Relaxed structures: P63/mmc WSe2(0001) on Pbam Ca2SnO4(010)

2 cells of WSe2(0001) on 1 of Ca2SnO4(010), with [11-20] along [001]; the film is strained by +0.6% and −0.9% in the plane and +0.4% along its normal. The learned potential PET-MAD placed the film on the substrate, for up to three pairs of terminations. DFT then relaxed up to 6 Å on each side of the interface, with the rest of the substrate held and the rest of the film rigid, and the same atoms of each slab alone.

The interface (8 Ca, 16 O, 16 Se, 4 Sn and 8 W atoms), relaxed in r2SCAN+rVV10:
52
Lattice="3.2679 0 0 0 5.7479 0 0 0 57.6" pbc="T T F"
O 0 1.084 6.881
Sn 1.633 5.712 7.492
O 0 4.421 7.86
Ca 0 2.467 9.062
O 1.632 0.795 9.317
O 1.632 3.655 10.329
Ca 3.267 5.342 10.514
O 0 1.569 11.761
Sn 1.634 2.874 12.202
O 0 4.179 12.678
Ca 0 0.403 13.961
O 1.634 2.088 14.073
O 1.634 4.962 15.172
Ca 0 3.277 15.284
O 0 1.305 16.567
Sn 1.634 0 17.043
O 0 4.443 17.518
Ca 0 2.471 18.801
O 1.634 0.786 18.913
O 1.635 3.656 20
Ca 0.001 5.343 20.12
O 0.002 1.578 21.41
Sn 1.637 2.883 21.873
O 0.003 4.189 22.32
Ca 0.006 0.446 23.628
O 1.638 2.155 23.778
Ca 0.003 3.541 24.774
O 1.639 5.048 24.778
Se 1.663 2.735 27.528
Se 0.03 5.645 27.496
W 1.664 0.821 29.194
W 0.03 3.74 29.176
Se 1.664 2.759 30.84
Se 0.031 5.621 30.87
Se 1.686 0.797 34.122
Se 0.052 3.671 34.122
W 1.687 2.709 35.791
W 0.053 5.583 35.791
Se 1.686 0.798 37.461
Se 0.052 3.672 37.461
Se 1.687 2.707 40.696
Se 0.053 5.581 40.696
W 1.687 0.795 42.364
W 0.053 3.67 42.364
Se 1.688 2.706 44.032
Se 0.054 5.58 44.032
Se 1.686 0.809 47.347
Se 0.052 3.683 47.347
W 1.686 2.72 49.011
W 0.052 5.594 49.011
Se 1.687 0.809 50.677
Se 0.053 3.683 50.677

The strained slab of P63/mmc WSe2(0001) alone (16 Se and 8 W atoms), relaxed in r2SCAN+rVV10:
24
Lattice="3.2679 0 0 0 5.7479 0 0 0 38.4" pbc="T T F"
Se 1.711 2.656 7.617
Se 0.077 5.53 7.617
W 1.711 0.745 9.284
W 0.077 3.62 9.284
Se 1.711 2.656 10.952
Se 0.077 5.53 10.953
Se 1.702 0.764 14.242
Se 0.068 3.638 14.242
W 1.702 2.676 15.912
W 0.068 5.55 15.912
Se 1.701 0.765 17.581
Se 0.067 3.639 17.581
Se 1.702 2.674 20.817
Se 0.068 5.548 20.817
W 1.702 0.762 22.485
W 0.068 3.636 22.485
Se 1.703 2.673 24.152
Se 0.069 5.547 24.152
Se 1.701 0.776 27.467
Se 0.067 3.65 27.467
W 1.701 2.687 29.131
W 0.067 5.561 29.131
Se 1.702 0.776 30.797
Se 0.068 3.65 30.797

The interface (8 Ca, 16 O, 16 Se, 4 Sn and 8 W atoms), relaxed in r2SCAN+rVV10:
52
Lattice="3.2679 0 0 0 5.7479 0 0 0 57.6" pbc="T T F"
O 1.631 3.879 6.947
Ca 3.266 5.237 7.184
O 0 1.515 8.253
Sn 1.634 2.851 8.683
O 3.267 4.139 9.263
Ca 0.001 0.41 10.505
O 1.634 2.075 10.565
O 1.633 4.96 11.682
Ca 0 3.277 11.778
O 0 1.305 13.062
Sn 1.634 0 13.537
O 0 4.443 14.012
Ca 0 2.471 15.295
O 1.634 0.786 15.407
O 1.634 3.66 16.506
Ca 0 5.345 16.618
O 0 1.569 17.902
Sn 1.634 2.874 18.377
O 0 4.179 18.852
Ca 0 0.408 20.154
O 1.634 2.09 20.239
Ca 0 3.287 21.41
O 1.634 4.958 21.366
O 0.001 1.281 22.677
Sn 1.635 5.736 23.245
O 0.001 4.409 23.678
Ca 0.001 2.401 24.76
O 1.635 1.003 24.985
Se 0.002 0.22 27.494
Se 1.636 3.138 27.522
W 0.002 2.126 29.165
W 1.637 5.046 29.188
Se 1.637 3.106 30.827
Se 0.003 0.247 30.86
Se 1.634 1.238 34.201
Se 0 4.112 34.201
W 0 2.2 35.87
W 1.634 5.074 35.87
Se 1.633 1.237 37.54
Se 3.267 4.111 37.54
Se 0.001 2.202 40.775
Se 1.635 5.076 40.775
W 1.635 1.24 42.443
W 0.001 4.114 42.443
Se 0.001 2.203 44.111
Se 1.635 5.077 44.111
Se 1.633 1.226 47.426
Se 3.267 4.1 47.426
W 3.267 2.189 49.09
W 1.633 5.063 49.09
Se 1.635 1.226 50.756
Se 0.001 4.1 50.756

The interface (8 Ca, 16 O, 16 Se, 4 Sn and 8 W atoms), relaxed in r2SCAN+rVV10:
52
Lattice="3.2679 0 0 0 5.7479 0 0 0 57.6" pbc="T T F"
O 1.634 0.706 7.09
Ca 0.001 2.175 7.093
O 1.634 3.589 8.07
Ca 0.001 5.294 8.218
O 3.267 1.556 9.538
Sn 1.634 2.86 9.975
O 0 4.165 10.448
Ca 0 0.403 11.731
O 1.634 2.088 11.843
O 1.634 4.962 12.942
Ca 0 3.277 13.054
O 0 1.305 14.337
Sn 1.634 0 14.813
O 0 4.443 15.288
Ca 0 2.471 16.571
O 1.634 0.786 16.683
O 1.634 3.66 17.782
Ca 0 5.345 17.894
O 0 1.569 19.178
Sn 1.634 2.874 19.653
O 0 4.178 20.094
Ca 3.267 0.402 21.341
O 1.633 2.095 21.53
O 1.632 4.971 22.526
Ca 3.266 3.278 22.785
O 3.265 1.322 24.035
Sn 1.631 0.03 24.364
O 3.265 4.598 24.873
Se 1.603 0.231 27.445
Se 3.235 3.082 27.425
W 1.601 2.137 29.108
W 3.236 4.99 29.088
Se 1.602 0.212 30.756
Se 3.235 3.096 30.775
Se 3.226 1.201 34.115
Se 1.592 4.075 34.115
W 1.592 2.164 35.785
W 3.226 5.038 35.785
Se 3.225 1.2 37.454
Se 1.591 4.074 37.454
Se 1.593 2.166 40.69
Se 3.227 5.04 40.69
W 3.226 1.203 42.358
W 1.592 4.077 42.358
Se 1.593 2.166 44.026
Se 3.227 5.04 44.026
Se 3.225 1.19 47.34
Se 1.591 4.064 47.34
W 1.591 2.153 49.004
W 3.225 5.027 49.004
Se 3.227 1.19 50.67
Se 1.593 4.064 50.67
